Relaxed crystal structures

Zn2SiO4 (R-3), relaxed in r2SCAN+rVV10:
{"group": "R-3", "cell": {"a": 13.901, "c": 9.27}, "sites": [["Zn", "18f", 0.0185, 0.2098, 0.0845], ["Zn", "18f", 0.023, 0.2151, 0.4186], ["Si", "18f", 0.212, 0.1956, 0.2497], ["O", "18f", 0.1057, 0.2158, 0.2505], ["O", "18f", 0.3226, 0.3185, 0.251], ["O", "18f", 0.2087, 0.1255, 0.3935], ["O", "18f", 0.2057, 0.128, 0.1035]]}
